Relaxed surfaces of RaNiO3 (P63/mmc)

Miller indices refer to the conventional cell with roughly a = 5.8 Å, c = 4.8 Å. A slab's termination, or an adsorbate's site, needn't be the most stable one. Unless it was free, the lattice is the bulk crystal's, which may come from another functional.

A (10-10) slab (6 Ni, 18 O and 6 Ra atoms), relaxed in r2SCAN+U:
30
Lattice="4.8027 0 0 0 5.8 0 0 0 29.3144" pbc="T T F"
Ra 1.201 0 8.148
O 1.201 2.9 8.195
O 3.602 1.632 8.908
O 3.602 4.168 8.908
Ni 2.408 2.9 9.6
Ni 4.796 2.9 9.6
O 1.201 1.642 10.324
O 1.201 4.158 10.324
O 3.602 2.9 11.064
Ra 3.602 0 11.345
Ra 1.201 2.9 12.959
O 1.201 0 13.217
O 3.602 1.247 13.945
O 3.602 4.553 13.945
Ni 0 0 14.657
Ni 2.401 0 14.657
O 1.201 1.247 15.369
O 1.201 4.553 15.369
O 3.602 0 16.097
Ra 3.602 2.9 16.356
Ra 1.201 0 17.97
O 1.201 2.9 18.251
O 3.602 1.642 18.99
O 3.602 4.158 18.99
Ni 0.006 2.9 19.714
Ni 2.395 2.9 19.714
O 1.201 1.632 20.406
O 1.201 4.168 20.406
O 3.602 2.9 21.119
Ra 3.602 0 21.167

A (11-22) slab (12 Ni, 36 O and 12 Ra atoms), relaxed in r2SCAN+U:
60
Lattice="7.5303 0 0 0 10.0458 0 0 0 27.0173" pbc="T T F"
Ra 0.986 3.103 8.254
O 3.42 4.548 8.327
O 0.924 8.516 8.326
O 6.79 5.502 8.644
Ni 5.068 4.791 8.688
O 0.016 0.796 9.037
Ni 1.562 9.923 9.156
O 3.347 9.257 9.254
Ra 6.062 8.607 9.55
O 5.937 3.5 9.566
Ra 2.263 6.761 9.777
O 2.415 1.419 9.984
O 4.949 5.682 10.234
Ni 6.694 4.984 10.452
O 0.876 4.279 10.621
O 1.472 9.331 10.846
Ni 3.214 10.042 10.922
O 4.94 0.677 11.11
O 7.428 6.445 11.333
Ra 3.819 3.255 11.58
Ra 0.083 1.608 11.754
O 3.967 8.599 11.865
O 6.491 4.322 12.195
Ni 0.691 5.041 12.332
O 2.416 5.762 12.469
O 3.02 0.722 12.67
Ni 4.728 10.02 12.813
O 6.463 9.297 12.99
O 1.456 3.62 13.271
Ra 5.325 6.694 13.402
Ra 1.631 8.374 13.615
O 5.499 1.403 13.746
O 0.492 5.772 14.027
Ni 2.227 5.048 14.204
O 3.935 4.301 14.347
O 4.539 9.307 14.548
Ni 6.265 10.028 14.685
O 0.465 0.701 14.823
O 2.988 6.47 15.153
Ra 6.873 3.415 15.264
Ra 3.136 1.768 15.437
O 7.058 8.623 15.685
O 2.015 4.346 15.907
Ni 3.741 5.026 16.096
O 5.484 5.738 16.171
O 6.079 0.744 16.396
Ni 0.261 0.039 16.566
O 2.006 9.387 16.784
O 4.54 3.604 17.033
Ra 4.693 8.308 17.241
O 1.018 1.523 17.451
Ra 0.894 6.461 17.468
O 3.609 5.811 17.764
Ni 5.393 5.145 17.861
O 6.939 4.227 17.981
Ni 1.888 0.232 18.329
O 0.165 9.567 18.373
O 3.535 0.475 18.69
O 6.031 6.553 18.691
Ra 5.969 1.92 18.763

A (11-22) slab (18 Ni, 54 O and 18 Ra atoms), relaxed in r2SCAN+U:
90
Lattice="7.5303 0 0 0 10.0458 0 0 0 32.566" pbc="T T F"
Ra 1.025 3.165 8.319
O 0.854 8.482 8.259
O 3.528 4.593 8.51
O 6.898 5.567 8.841
O 7.482 0.818 8.895
Ni 5.174 4.852 8.872
Ni 1.481 9.934 9.014
O 3.268 9.278 9.109
Ra 6.013 8.65 9.516
O 6.046 3.545 9.734
O 2.349 1.451 9.85
Ra 2.256 6.807 9.82
O 5.055 5.724 10.432
Ni 6.805 5.015 10.641
O 1.377 9.357 10.705
Ni 3.115 0.02 10.769
O 0.984 4.295 10.789
O 4.831 0.705 10.951
O 0.034 6.449 11.549
Ra 3.83 3.256 11.609
Ra 0.073 1.617 11.732
O 3.858 8.603 11.701
O 6.605 4.327 12.373
O 2.899 0.733 12.518
Ni 0.812 5.027 12.522
Ni 4.61 10.033 12.633
O 2.542 5.733 12.668
O 6.334 9.314 12.76
O 1.576 3.597 13.46
Ra 5.362 6.723 13.463
O 5.37 1.435 13.554
Ra 1.633 8.384 13.565
O 0.622 5.743 14.232
Ni 2.356 5.024 14.398
O 4.412 9.306 14.36
Ni 6.13 10.037 14.463
O 0.321 0.721 14.571
O 4.081 4.31 14.556
Ra 6.887 3.349 15.346
O 3.125 6.455 15.339
Ra 3.134 1.675 15.369
O 6.901 8.597 15.376
O 2.159 4.314 16.127
O 5.937 0.724 16.178
Ni 0.127 0 16.283
Ni 3.893 5.023 16.283
O 5.626 5.731 16.439
O 1.848 9.322 16.388
O 0.884 1.449 17.19
O 4.66 3.591 17.227
Ra 0.898 6.697 17.22
Ra 4.651 8.371 17.197
O 3.704 5.736 18.01
O 7.464 9.325 17.995
Ni 1.655 0.009 18.103
O 3.373 0.74 18.206
Ni 5.429 5.022 18.167
O 7.163 4.303 18.334
Ra 6.152 1.662 19.001
O 2.415 8.611 19.012
Ra 2.424 3.322 19.103
O 6.209 6.448 19.106
O 1.451 0.732 19.806
Ni 3.175 0.013 19.933
O 5.243 4.313 19.898
Ni 6.973 5.019 20.044
O 4.887 9.313 20.048
O 1.18 5.719 20.193
Ra 0.182 8.429 20.834
O 3.927 1.443 20.865
O 0.221 3.597 21.017
Ra 3.955 6.79 20.956
O 2.954 9.341 21.615
O 6.801 5.75 21.777
Ni 4.67 10.026 21.797
O 6.408 0.689 21.861
Ni 0.98 5.031 21.925
O 2.73 4.322 22.134
Ra 5.529 3.239 22.746
O 5.436 8.594 22.716
O 1.739 6.501 22.832
Ra 1.772 1.396 23.05
O 4.517 0.768 23.457
Ni 6.304 0.112 23.552
O 0.887 4.479 23.725
Ni 2.611 5.194 23.694
O 0.303 9.228 23.671
O 4.257 5.453 24.056
Ra 6.76 6.88 24.247
O 6.931 1.564 24.307

A (21-32) slab (14 Ni, 42 O and 14 Ra atoms), relaxed in r2SCAN+U:
70
Lattice="7.5303 0 0 1.4042 12.4761 0 0 0 26.7711" pbc="T T F"
O 0.949 2.683 8.226
O 7.171 4.946 8.659
O 1.43 12.126 8.772
Ra 4.162 6.327 8.941
O 3.174 9.088 8.937
Ni 1.356 4.205 9.005
Ni 2.09 10.419 9.006
Ra 5.957 2.516 9.125
O 3.127 3.799 9.281
O 7.939 10.094 9.497
O 1.593 5.957 9.87
Ra 2.115 1.254 10.127
O 6.423 12.381 10.088
O 6.565 7.176 10.31
Ni 7.385 5.498 10.389
Ni 8.13 11.717 10.38
O 0.604 3.776 10.582
O 2.386 10.994 10.671
Ra 5.186 9.854 10.759
O 5.645 4.983 10.949
O 6.934 0.865 11.299
O 4.123 7.23 11.581
Ra 1.353 8.346 11.576
O 4.408 2.059 11.788
Ni 5.2 0.367 11.883
Ni 5.861 6.568 11.911
O 7.381 11.144 12.007
Ra 2.859 4.641 12.136
O 7.577 5.941 12.237
O 4.884 12.323 12.41
O 6.058 8.182 12.848
O 1.896 2.068 13.067
Ra 6.613 3.371 13.152
O 3.586 9.388 13.243
Ni 3.638 1.439 13.386
Ni 4.34 7.677 13.386
O 5.094 5.967 13.528
Ra 2.066 11.984 13.619
O 5.379 0.811 13.704
O 2.622 7.173 13.923
O 3.795 3.032 14.361
O 1.103 9.414 14.535
Ra 5.821 10.714 14.636
O 1.299 4.211 14.764
Ni 2.075 2.512 14.889
Ni 2.819 8.787 14.86
O 2.867 0.819 14.983
Ra 7.326 7.009 15.195
O 4.557 8.124 15.191
O 0.341 2.014 15.472
O 3.035 10.372 15.822
Ra 3.494 5.501 16.012
O 6.294 4.361 16.1
O 8.076 11.579 16.189
Ni 0.549 3.638 16.392
Ni 1.295 9.856 16.382
O 2.115 8.179 16.461
Ra 5.161 1.625 16.644
O 2.256 2.973 16.683
O 7.086 9.398 16.901
O 0.74 5.261 17.274
O 5.553 11.556 17.49
Ra 1.319 0.363 17.646
Ni 6.59 4.936 17.765
O 5.505 6.267 17.835
Ra 4.518 9.028 17.83
Ni 7.324 11.15 17.766
O 7.249 3.229 17.999
O 1.509 10.409 18.112
O 6.327 0.196 18.546

A (10-11) slab (6 Ni, 18 O and 6 Ra atoms), relaxed in r2SCAN+U with the first 12 atoms held:
30
Lattice="5.8 0 0 2.9 6.9495 0 0 0 26.3338" pbc="T T F"
O 4.555 3.629 11.431
O 7.045 3.629 11.431
Ni 5.8 4.979 11.802
O 4.555 6.328 12.173
O 7.045 6.328 12.173
Ra 5.8 1.729 13.249
O 2.9 1.557 13.412
Ni 5.8 6.638 13.538
O 5.8 4.769 13.664
Ra 2.9 4.598 13.827
O 4.555 6.948 14.903
O 7.045 6.948 14.903
O 4.995 0.221 7.934
Ni 5.701 1.667 8.366
O 4.581 3.007 8.717
O 7.015 2.96 8.701
Ra 2.832 5.09 9.493
O 5.797 5.182 9.964
O 5.809 1.406 10.139
Ni 5.811 3.331 10.067
Ra 2.928 1.228 10.373
Ni 2.891 1.343 15.3
O 4.189 2.652 15.573
O 1.667 2.693 15.757
Ra 5.877 4.902 16.591
O 3.029 4.838 16.864
Ni 3.206 3.047 17.019
O 2.993 1.113 17.136
Ra 5.826 0.803 17.158
O 4.594 3.08 18.101

A (30-32) slab (16 Ni, 48 O and 16 Ra atoms), relaxed in r2SCAN+U:
80
Lattice="5.8 0 0 0 17.5644 0 0 0 26.9074" pbc="T T F"
O 2.9 16.479 8.109
Ra 2.9 2.504 8.305
Ni 2.9 14.741 8.619
O 2.9 12.995 8.69
O 1.224 7.126 8.839
O 4.576 7.126 8.839
O 1.279 4.373 8.861
O 4.521 4.373 8.861
Ni 0 5.641 8.888
Ra 2.9 9.363 9.209
Ra 0 12.853 9.444
O 0 9.618 9.465
O 1.671 15.229 9.792
O 4.129 15.229 9.792
Ni 2.9 16.731 9.931
Ni 0 7.811 10.019
O 1.695 0.564 10.117
O 4.105 0.564 10.117
O 0 6.027 10.641
Ra 2.9 5.819 10.665
O 2.9 2.853 11.048
Ra 0 3.093 10.959
O 1.262 8.482 11.292
O 4.538 8.482 11.292
Ni 0 9.858 11.316
O 1.243 11.283 11.38
O 4.557 11.283 11.38
Ni 2.9 1.042 11.452
O 2.9 16.78 11.817
Ra 2.9 13.833 12.044
Ra 0 16.748 11.96
O 0 13.688 12.128
Ni 0 11.859 12.658
O 1.659 1.565 12.774
O 4.141 1.565 12.774
Ni 2.9 2.971 12.899
O 1.654 4.364 12.991
O 4.146 4.364 12.991
O 0 10.081 13.179
Ra 2.9 9.852 13.37
Ra 0 6.973 13.538
O 2.9 6.745 13.728
O 1.246 12.461 13.917
O 4.554 12.461 13.917
Ni 0 13.854 14.009
O 1.241 15.26 14.133
O 4.559 15.26 14.133
Ni 2.9 4.966 14.249
O 2.9 3.137 14.779
Ra 2.9 0.077 14.948
Ra 0 2.992 14.864
O 0 0.045 15.09
O 1.657 5.543 15.527
O 4.143 5.543 15.527
Ni 0 15.783 15.456
Ni 2.9 6.967 15.592
O 1.638 8.344 15.616
O 4.162 8.344 15.616
Ra 2.9 13.732 15.948
O 0 13.972 15.859
Ra 0 11.007 16.243
O 2.9 10.799 16.266
O 1.205 16.261 16.79
O 4.595 16.261 16.79
Ni 2.9 9.014 16.888
Ni 0 0.095 16.977
O 1.229 1.596 17.115
O 4.571 1.596 17.115
O 2.9 7.207 17.442
Ra 2.9 3.972 17.463
Ra 0 7.462 17.699
Ni 2.9 11.184 18.02
O 1.621 12.452 18.046
O 4.179 12.452 18.046
O 1.676 9.699 18.068
O 4.124 9.699 18.068
O 0 3.83 18.218
Ni 0 2.084 18.288
Ra 0 14.322 18.602
O 0 0.346 18.798

A (20-21) slab (10 Ni, 30 O and 10 Ra atoms), relaxed in r2SCAN+U with the first 19 atoms held:
50
Lattice="5.8 0 0 2.9 10.8394 0 0 0 27.2087" pbc="T T F"
O 2.9 4.454 12.096
Ra 5.8 4.344 12.306
O 4.145 9.709 12.411
O 7.455 9.709 12.411
Ni 2.9 8.312 12.492
O 4.145 6.915 12.572
O 7.455 6.915 12.572
Ra 2.9 1.441 12.677
O 5.8 1.331 12.887
Ni 2.9 10.44 13.604
O 2.9 8.71 14.322
Ra 5.8 8.6 14.532
O 1.245 3.126 14.637
O 4.555 3.126 14.637
Ni 5.8 1.729 14.717
O 1.245 0.332 14.798
O 4.555 0.332 14.798
Ra 2.9 5.696 14.903
O 5.8 5.587 15.112
O 5.789 8.986 7.894
O 1.689 1.186 7.96
O 4.112 1.186 7.96
Ni 5.8 10.643 7.987
Ra 5.799 3.612 8.304
O 2.9 3.597 8.474
Ni 2.9 1.903 9.149
O 2.9 0.042 9.784
Ra 5.801 0.105 10.133
O 1.644 5.413 10.187
O 4.155 5.413 10.187
O 1.632 2.616 10.347
O 4.168 2.616 10.347
Ni 2.9 4.041 10.264
Ra 5.799 7.859 10.41
O 2.9 7.938 10.677
Ni 2.9 6.181 11.359
Ni 5.8 3.867 15.864
O 5.804 2.098 16.538
Ra 2.928 1.899 16.622
O 7.085 7.36 16.788
O 4.56 7.469 16.934
O 1.247 4.613 17.028
O 4.543 4.623 17.038
Ni 5.783 6.018 16.971
Ra 2.973 9.835 17.032
O 5.898 9.902 17.312
Ni 6.092 8.229 18.005
Ra 2.872 6.202 18.811
O 5.887 6.506 18.755
O 7.497 8.603 19.026

A (11-22) slab (12 Ni, 36 O and 12 Ra atoms), relaxed in r2SCAN+U with the first 20 atoms held:
60
Lattice="7.5303 0 0 0 10.0458 0 0 0 26.2233" pbc="T T F"
O 0.636 5.742 11.659
O 4.401 9.327 11.659
Ni 6.126 0 11.79
Ni 2.361 5.023 11.79
O 0.32 0.719 11.921
O 4.086 4.304 11.921
Ra 3.127 1.674 12.715
Ra 6.892 3.349 12.715
O 3.127 6.46 12.715
O 6.892 8.608 12.715
O 5.933 0.719 13.509
O 2.168 4.304 13.509
Ni 0.127 0 13.639
Ni 3.893 5.023 13.639
O 5.617 5.742 13.77
O 1.852 9.327 13.77
O 0.893 1.438 14.564
O 4.658 3.585 14.564
Ra 0.893 6.697 14.564
Ra 4.658 8.372 14.564
O 2.011 1.139 7.34
O 5.776 3.884 7.34
Ni 3.073 0.094 8.121
Ni 6.838 4.929 8.121
O 4.732 0.716 8.234
O 0.967 4.307 8.234
Ra 7.267 1.682 8.743
Ra 3.502 3.341 8.743
O 0.024 6.41 9
O 3.789 8.658 9
O 2.816 0.714 9.776
O 6.581 4.309 9.776
Ni 0.826 5.034 9.951
Ni 4.591 10.035 9.951
O 2.543 5.717 10.079
O 6.309 9.351 10.079
Ra 5.335 6.767 10.827
Ra 1.57 8.302 10.827
O 5.358 1.444 10.866
O 1.593 3.579 10.866
O 3.677 5.74 15.364
O 7.443 9.328 15.364
Ni 5.41 5.053 15.511
Ni 1.645 10.015 15.511
O 3.369 0.654 15.626
O 7.134 4.369 15.626
O 6.132 6.521 16.451
O 2.367 8.548 16.451
Ra 6.106 1.802 16.572
Ra 2.341 3.221 16.572
O 1.461 0.652 17.224
O 5.227 4.371 17.224
Ni 3.299 0.044 17.317
Ni 7.064 4.979 17.317
O 1.09 5.907 17.466
O 4.855 9.162 17.466
Ra 3.655 6.642 17.84
Ra 7.42 8.427 17.84
O 3.88 1.479 18.093
O 0.115 3.544 18.093

A (10-13) slab (14 Ni, 42 O and 14 Ra atoms), relaxed in r2SCAN+U with the first 27 atoms held:
70
Lattice="5.8 0 0 2.9 15.8156 0 0 0 27.7962" pbc="T T F"
Ra 2.9 0.957 11.737
O 1.655 7.382 12.21
O 4.145 7.382 12.21
Ni 5.8 2.917 12.373
O 4.555 14.267 12.536
O 7.045 14.267 12.536
Ra 2.9 4.877 13.008
O 5.8 4.651 13.08
Ni 2.9 8.432 13.135
O 5.8 12.212 13.191
Ra 2.9 11.987 13.263
O 1.245 2.597 13.735
O 4.555 2.597 13.735
Ni 5.8 13.947 13.898
O 4.145 9.481 14.061
O 7.455 9.481 14.061
Ra 5.8 0.091 14.534
O 5.8 15.681 14.606
Ni 5.8 3.646 14.661
O 2.9 7.427 14.716
Ra 5.8 7.201 14.788
O 4.555 13.626 15.26
O 7.045 13.626 15.26
Ni 2.9 9.161 15.423
O 1.245 4.695 15.586
O 4.555 4.695 15.586
Ra 5.8 11.121 16.059
O 7.535 12.691 8.307
Ra 2.878 10.22 8.732
O 5.874 10.739 8.795
O 0.84 1.076 9.068
Ni 6.143 12.369 9.326
O 1.549 8.113 9.648
O 4.202 8.111 9.626
Ra 3.017 14.363 9.927
O 5.96 14.207 10.022
Ni 5.937 2.162 10.105
Ra 5.778 5.982 10.2
O 2.884 5.916 10.375
O 4.627 12.204 10.574
Ni 2.883 7.669 10.782
O 7.117 12.159 10.803
O 4.633 3.21 10.958
O 1.224 3.261 11.018
Ra 5.774 9.649 11.454
O 5.813 1.17 11.61
O 2.89 9.461 11.6
Ni 5.817 13.223 11.588
O 2.902 10.899 16.209
Ni 5.812 14.657 16.201
Ra 2.901 2.354 16.319
O 5.806 2.658 16.277
O 4.145 8.806 16.789
O 1.725 8.835 16.852
Ni 5.831 4.394 16.962
O 7.129 15.721 16.988
O 4.609 15.692 17.221
Ra 2.903 6.268 17.298
O 5.742 6.195 17.673
Ni 3.03 9.887 17.71
Ra 2.993 13.444 17.825
O 5.938 13.654 17.751
O 1.334 4.082 18.327
O 4.576 4.166 18.416
Ni 6.155 15.473 18.461
O 3.717 10.96 18.772
O 3.105 1.34 18.968
Ra 5.925 1.521 18.974
Ni 5.798 5.174 19.127
O 7.524 15.087 19.5

A (10-12) slab (10 Ni, 30 O and 10 Ra atoms), relaxed in r2SCAN+U with the first 19 atoms held:
50
Lattice="5.8 0 0 0 11.1348 0 0 0 26.7524" pbc="T T F"
O 0 3.886 11.363
O 1.655 8.805 11.673
O 4.145 8.805 11.673
O 1.245 1.941 12.293
O 4.555 1.941 12.293
O 2.9 6.86 12.603
Ra 0 6.646 12.705
Ni 0 3.107 13.066
Ni 2.9 8.675 13.066
Ra 0 10.703 13.427
O 2.9 10.489 13.529
O 1.245 4.274 13.839
O 4.555 4.274 13.839
O 1.655 8.544 14.459
O 4.145 8.544 14.459
O 0 2.328 14.769
Ra 2.9 2.115 14.872
Ni 0 4.143 15.233
Ni 2.9 9.71 15.233
O 5.125 10.899 7.828
O 2.883 5.005 8.12
Ni 5.741 1.023 8.728
Ra 0.013 4.548 8.651
Ni 2.886 6.586 8.748
O 2.877 8.426 9.184
Ra 5.76 8.771 9.36
O 1.197 2.218 9.473
O 4.573 2.239 9.503
O 1.583 6.488 10.091
O 4.207 6.499 10.077
O 0.032 0.237 10.422
Ra 2.916 0.181 10.681
Ni 0.006 2.074 10.9
Ni 2.892 7.652 10.887
Ra 2.898 4.181 11.457
O 0 5.958 15.622
Ra 2.91 6.155 15.763
O 4.208 10.877 15.88
O 1.693 10.878 16.067
O 1.224 4.037 16.589
O 4.602 4.02 16.609
O 3.006 9.009 16.93
Ni 0.009 5.39 17.32
Ra 0.02 8.659 17.321
Ni 3.194 10.865 17.345
O 2.957 1.442 17.626
Ra 0.043 1.752 17.691
O 4.52 6.35 17.911
O 1.293 6.365 17.912
O 4.518 10.664 18.48

A (11-23) slab (16 Ni, 48 O and 16 Ra atoms), relaxed in r2SCAN+U with the first 30 atoms held:
80
Lattice="10.0458 0 0 5.0229 9.9375 0 0 0 26.8809" pbc="T T F"
Ni 10.046 8.559 11.464
O 0.719 0.651 11.715
O 6.46 5.44 11.814
Ra 11.72 5.44 11.814
O 5.742 0.292 11.913
Ni 10.046 2.321 12.165
O 4.304 4.35 12.416
O 8.608 9.14 12.515
Ra 13.394 9.14 12.515
O 9.327 3.991 12.614
Ni 5.023 6.02 12.865
O 10.765 8.05 13.117
Ra 6.697 2.901 13.216
O 11.483 2.901 13.216
O 5.742 7.691 13.315
Ni 10.046 9.72 13.566
O 9.327 1.811 13.817
O 3.585 6.601 13.916
Ra 8.372 6.601 13.916
O 4.304 1.452 14.016
Ni 10.046 3.482 14.267
O 5.742 5.511 14.518
Ra 1.674 0.363 14.617
O 6.46 0.363 14.617
O 10.765 5.152 14.716
Ni 5.023 7.181 14.968
O 9.327 9.21 15.219
Ra 3.349 4.062 15.318
O 8.608 4.062 15.318
O 14.35 8.851 15.417
O 13.397 9.179 7.284
O 6.377 2.886 7.749
Ni 14.76 9.798 8.096
Ra 13.198 6.729 8.536
O 8.433 6.837 8.599
Ni 5.255 3.709 8.674
O 1.203 0.527 8.853
Ra 6.631 0.518 9.126
O 5.732 5.383 9.106
O 10.774 5.768 9.064
Ni 9.898 7.272 9.424
Ra 8.497 4.334 9.5
O 3.694 4.209 9.608
O 14.257 9.388 9.739
O 9.308 9.079 9.841
Ni 10.064 1.07 10.104
O 5.795 3.156 10.297
Ra 6.771 8.003 10.397
O 11.48 7.98 10.374
O 10.755 2.753 10.484
Ni 5.036 4.847 10.767
O 8.602 1.732 11.096
O 9.326 6.887 11.076
Ra 3.293 1.784 11.169
O 4.301 6.494 11.167
Ni 5.008 0.921 15.68
O 10.758 2.987 15.924
O 6.493 7.743 15.961
O 5.712 2.597 16.08
Ra 11.861 7.742 16.106
Ni 10.026 4.629 16.377
O 4.34 6.668 16.592
O 3.571 1.478 16.745
Ra 8.324 1.432 16.805
O 9.297 6.28 16.934
Ni 5.067 8.404 17.168
O 5.733 0.425 17.299
O 0.854 0.153 17.375
O 11.42 5.158 17.508
Ni 5.119 2.201 17.721
Ra 6.412 5.234 17.768
Ra 8.303 8.798 17.853
O 13.585 8.912 17.863
O 9.38 4.065 18.049
O 4.168 3.649 18.079
Ra 1.721 2.533 18.421
Ni 9.96 5.721 18.522
O 5.957 7.731 18.541
O 6.547 2.647 18.583
O 9.289 6.831 19.542

A (11-21) slab (20 Ni, 60 O and 20 Ra atoms), relaxed in r2SCAN+U:
100
Lattice="10.0458 0 0 0 11.2206 0 0 0 28.3326" pbc="T T F"
O 5.908 0.036 8.096
O 0.587 5.513 8.279
O 1.586 7.897 8.284
Ra 6.869 8.084 8.259
Ni 5.079 1.649 8.558
O 4.725 3.313 8.666
Ni 0.055 7.196 8.783
O 3.752 0.591 9.076
O 9.238 8.829 9.072
Ra 3.065 5.782 9.183
O 8.483 6.138 9.299
O 4.45 9.133 9.276
Ra 8.507 0.356 9.384
O 9.225 3.325 9.494
Ni 5.136 10.773 9.723
Ni 9.907 5.017 9.876
O 5.843 1.323 10.142
Ra 1.766 9.603 10.282
O 0.631 6.673 10.404
O 6.54 9.73 10.402
O 1.34 4.016 10.51
Ra 6.746 4.101 10.486
O 5.72 7.013 10.498
O 0.699 1.248 10.699
Ni 5.038 8.706 10.97
Ni 10 2.94 11.122
O 4.349 10.394 11.392
O 3.565 7.693 11.516
Ra 3.276 2.027 11.561
O 9.242 4.581 11.625
O 4.232 4.949 11.748
O 8.585 1.862 11.752
Ra 8.378 7.604 11.754
O 9.326 10.411 11.925
Ni 4.959 6.628 12.185
Ni 10.042 0.864 12.375
O 5.69 8.279 12.676
O 0.713 2.537 12.823
O 6.386 5.609 12.827
O 5.705 2.907 13.015
Ra 1.583 5.473 12.991
O 1.426 11.038 12.992
Ra 6.689 11.11 13
O 0.676 8.335 13.209
Ni 4.963 4.57 13.443
Ni 10.026 10.029 13.625
O 4.227 6.249 13.861
O 9.318 0.478 14.068
O 3.544 3.522 14.071
Ra 3.308 9.115 14.122
Ra 8.331 3.434 14.211
O 4.295 0.85 14.265
O 8.567 9.027 14.262
O 9.25 6.299 14.471
Ni 5.003 2.52 14.708
Ni 9.986 7.978 14.89
O 5.699 4.213 15.123
Ra 1.666 1.439 15.332
O 6.449 1.511 15.341
Ra 6.605 7.076 15.342
O 0.682 9.642 15.318
O 1.363 6.939 15.505
O 5.736 10.011 15.51
O 0.667 4.27 15.657
Ni 5.019 0.465 15.958
Ni 9.982 5.921 16.148
O 4.303 2.138 16.408
Ra 3.355 4.944 16.579
O 9.254 7.6 16.585
O 3.562 10.687 16.581
O 4.219 7.967 16.707
O 8.588 4.855 16.817
Ra 8.299 10.522 16.771
O 9.372 2.155 16.941
Ni 4.977 9.608 17.21
Ni 0.015 3.843 17.362
O 5.722 0.08 17.633
O 0.697 5.535 17.834
Ra 1.723 8.447 17.847
O 6.363 8.532 17.823
O 1.517 2.819 17.93
O 5.654 5.875 17.929
Ra 6.789 2.946 18.05
O 0.821 0.005 18.19
Ni 4.885 7.532 18.457
Ni 0.113 1.776 18.61
O 4.202 9.224 18.839
Ra 3.484 0.972 18.949
O 3.46 6.411 19.033
O 9.473 3.416 19.057
Ra 8.088 6.766 19.149
O 8.775 0.737 19.256
O 4.215 3.719 19.26
Ni 5.078 5.353 19.549
O 9.748 9.235 19.666
Ni 0.056 10.9 19.774
O 6.609 4.652 20.049
Ra 1.846 4.465 20.073
O 5.61 7.036 20.054
O 0.885 1.292 20.237

A (10-12) slab (10 Ni, 30 O and 10 Ra atoms), relaxed in r2SCAN+U:
50
Lattice="5.8 0 0 0 11.1348 0 0 0 26.1324" pbc="T T F"
O 2.9 4.947 8.076
O 1.275 10.959 8.242
O 4.525 10.959 8.242
Ra 0 4.386 8.556
Ni 0 0.84 8.804
Ni 2.9 6.495 8.769
O 2.9 8.313 9.147
Ra 0 8.82 9.167
O 1.224 2.237 9.536
O 4.576 2.237 9.536
O 1.618 6.435 10.046
O 4.182 6.435 10.046
Ra 2.9 0.145 10.366
O 0 0.27 10.507
Ni 0 2.086 10.903
Ni 2.9 7.624 10.879
Ra 2.9 4.035 11.308
O 0 3.899 11.36
O 1.666 8.772 11.65
O 4.134 8.772 11.65
O 1.254 1.945 12.321
O 4.546 1.945 12.321
O 2.9 6.858 12.589
Ra 0 6.619 12.775
Ni 0 3.107 13.066
Ni 2.9 8.675 13.066
Ra 0 10.731 13.357
O 2.9 10.492 13.544
O 1.254 4.269 13.812
O 4.546 4.269 13.812
O 1.666 8.577 14.482
O 4.134 8.577 14.482
Ra 2.9 2.18 14.825
O 0 2.315 14.773
Ni 0 4.128 15.229
Ni 2.9 9.726 15.253
O 0 5.944 15.626
Ra 2.9 6.07 15.767
O 1.618 10.914 16.086
O 4.182 10.914 16.086
O 1.224 3.977 16.596
O 4.576 3.977 16.596
Ra 0 8.529 16.965
O 2.9 9.037 16.985
Ni 0 5.374 17.328
Ni 2.9 10.854 17.363
Ra 0 1.828 17.576
O 1.275 6.39 17.89
O 4.525 6.39 17.89
O 2.9 1.268 18.056
